Relaxed surfaces of LiAs2GaSi4Ge (R3m)

Miller indices refer to the conventional cell with roughly a = 3.9 Å, c = 44.2 Å. A slab's termination, or an adsorbate's site, needn't be the most stable one. Unless it was free, the lattice is the bulk crystal's, which may come from another functional.

A (0001) slab (2 As, 1 Ga, 1 Ge, 1 Li and 4 Si atoms), relaxed in r2SCAN+rVV10 with the first 3 atoms held:
9
Lattice="3.8505 0 0 -1.9253 3.3346 0 0 0 26.2316" pbc="T T F"
Si 0 2.223 11.822
Si 0 0 12.594
Si 0 0 14.958
Li 0 0 7.213
As 1.925 1.112 8.333
Ga 0 2.223 9.428
Si 1.925 1.112 15.724
Ge 1.925 1.112 18.117
As 0 2.223 19.212

A (11-20) slab (12 As, 6 Ga, 6 Ge, 6 Li and 24 Si atoms), relaxed in r2SCAN+rVV10:
54
Lattice="6.6693 0 0 2.2231 14.8272 0 0 0 23.6863" pbc="T T F"
Si 4.166 8.434 6.645
Si 2.636 4.996 6.683
As 4.64 1.41 6.783
As 2.049 11.846 6.899
Li 8.72 14.476 7.327
Ga 2.724 2.657 7.374
Si 7.224 5.677 7.393
Si 6.304 7.749 7.422
Ge 4.042 10.674 7.458
Li 3.418 0.054 8.684
As 1.164 1.467 8.839
Ga 5.595 2.456 8.753
Si 3.323 5.689 8.869
Si 3.268 8.076 8.865
Ge 7.66 11.133 8.927
As 5.427 12.164 8.858
Si 5.607 4.965 8.96
Si 7.679 8.739 9.048
As 4.535 1.508 10.813
Si 2.265 4.862 10.817
Si 4.363 8.786 10.818
Li 0.088 0.09 10.903
Ga 2.258 2.44 10.858
Si 6.71 5.64 10.945
Ge 4.364 11.189 10.873
As 2.116 12.222 10.86
Si 6.581 7.992 10.971
Si 3.375 5.64 12.741
Si 3.247 7.992 12.715
Li 3.423 0.09 12.783
Ga 5.592 2.44 12.829
Ge 7.699 11.189 12.813
As 5.451 12.222 12.826
As 1.201 1.508 12.873
Si 5.6 4.862 12.87
Si 7.698 8.786 12.868
Si 4.345 8.739 14.638
Si 2.273 4.965 14.726
As 4.499 1.467 14.847
Si 6.658 5.689 14.817
Si 6.603 8.076 14.822
Ge 4.326 11.133 14.76
As 2.093 12.164 14.828
Ga 2.26 2.456 14.933
Li 0.084 0.054 15.002
Ge 7.377 10.674 16.228
Ga 6.059 2.657 16.313
Si 3.889 5.677 16.293
Si 2.969 7.749 16.264
Li 5.385 14.476 16.36
As 5.384 11.846 16.788
As 1.305 1.41 16.903
Si 5.97 4.996 17.004
Si 7.501 8.434 17.042

A (0 1 -1 17) slab (10 As, 5 Ga, 5 Ge, 5 Li and 20 Si atoms), relaxed in r2SCAN+rVV10 with the first 23 atoms held:
45
Lattice="3.8505 0 0 1.9253 24.0191 0 0 0 28.4388" pbc="T T F"
Si 3.851 3.451 11.408
Si 1.925 2.1 11.486
As 3.851 20.491 11.515
Ga 1.925 22.006 11.646
Ge 3.851 10.356 13.005
Si 1.925 6.258 13.184
As 1.925 11.902 13.175
Li 3.851 16.165 13.206
Si 3.851 4.91 13.267
Si 1.925 0.828 13.466
Si 1.925 23.496 13.544
As 1.925 17.867 13.574
Ga 3.851 19.382 13.705
Ge 1.925 7.733 15.064
Si 3.851 3.635 15.243
As 3.851 9.279 15.233
Si 1.925 2.287 15.326
Li 1.925 13.542 15.264
Si 1.925 22.224 15.525
As 3.851 15.244 15.632
Si 3.851 20.872 15.603
Ga 1.925 16.759 15.763
Ge 3.851 5.11 17.122
Li 3.851 0.158 7.101
As 1.925 1.802 7.217
Ga 3.851 3.08 7.963
Si 1.925 6.146 9.051
Li 3.851 21.538 9.24
As 1.925 23.134 9.397
Ga 1.925 0.674 9.548
Si 3.851 4.862 9.513
Si 1.925 7.39 11.036
Li 1.925 18.876 11.294
Si 3.851 8.551 11.535
Si 1.925 18.636 17.197
Si 1.925 1.019 17.294
As 1.925 6.652 17.291
Si 1.925 23.692 17.452
Si 3.851 19.769 17.776
Ge 1.925 2.635 19.063
Si 1.925 22.157 19.321
As 3.851 4.141 19.364
Si 3.851 20.895 19.819
Ge 3.851 0.104 20.564
As 1.925 1.427 21.244

A (01-15) slab (16 As, 8 Ga, 8 Ge, 8 Li and 32 Si atoms), relaxed in r2SCAN+rVV10 with the first 26 atoms held:
72
Lattice="7.701 0 0 1.9253 15.8346 0 0 0 26.55" pbc="T T F"
Ga 3.851 0.692 12.028
Ga 7.701 0.692 12.028
Si 1.925 4.065 12.106
Si 5.776 4.065 12.106
Si 3.851 7.386 12.163
Si 7.701 7.386 12.163
As 1.925 11.032 12.343
As 5.776 11.032 12.343
As 3.851 15.164 12.705
As 7.701 15.164 12.705
Si 3.851 2.951 12.875
Si 7.701 2.951 12.875
Si 1.925 6.278 12.935
Si 5.776 6.278 12.935
Ge 3.851 9.623 13.002
Ge 7.701 9.623 13.002
Li 1.925 13.519 13.275
Li 5.776 13.519 13.275
Si 3.851 2.894 15.228
Si 7.701 2.894 15.228
Ga 3.851 15.356 15.151
Ga 7.701 15.356 15.151
Si 1.925 6.216 15.286
Si 5.776 6.216 15.286
As 3.851 9.861 15.465
As 7.701 9.861 15.465
Li 1.914 13.6 8.25
Si 7.677 5.258 8.646
Si 5.792 8.609 8.726
As 3.828 11.994 8.971
As 7.692 12.009 8.983
Ga 1.92 1.784 9.39
Ga 5.758 1.765 9.394
As 3.834 0.341 9.485
As 7.695 0.319 9.464
Si 3.835 5.175 9.545
Si 1.862 8.468 9.63
Si 5.893 4.139 9.717
Si 1.767 4.158 9.727
Si 7.543 7.363 9.748
Si 3.967 7.497 9.764
Ge 5.762 10.762 9.827
Ge 1.907 10.847 9.881
Li 4.037 14.175 10.307
Li 7.496 14.192 10.308
Si 1.923 1.843 16.013
Si 5.779 1.843 16.014
Si 3.848 5.088 16.021
Si 7.703 5.091 16.013
Ge 1.926 8.438 16.207
Ge 5.775 8.445 16.182
As 1.924 14.207 16.185
As 5.776 14.227 16.194
Li 3.856 12.207 16.885
Li 7.697 12.194 16.894
Si 1.91 0.964 18.248
Si 5.792 0.972 18.25
Si 1.921 3.257 18.327
Si 5.781 3.267 18.338
Si 3.847 4.602 18.327
Si 7.707 4.611 18.319
Si 1.924 15.425 18.273
Si 5.778 15.5 18.25
As 5.772 8.081 18.607
As 1.928 8.24 18.644
Ga 5.777 13.362 19.335
Ga 1.925 13.262 19.39
Ge 3.808 6.845 19.541
Ge 7.743 6.85 19.525
As 3.875 11.976 19.487
As 7.678 11.977 19.5
Li 5.775 10.299 19.915
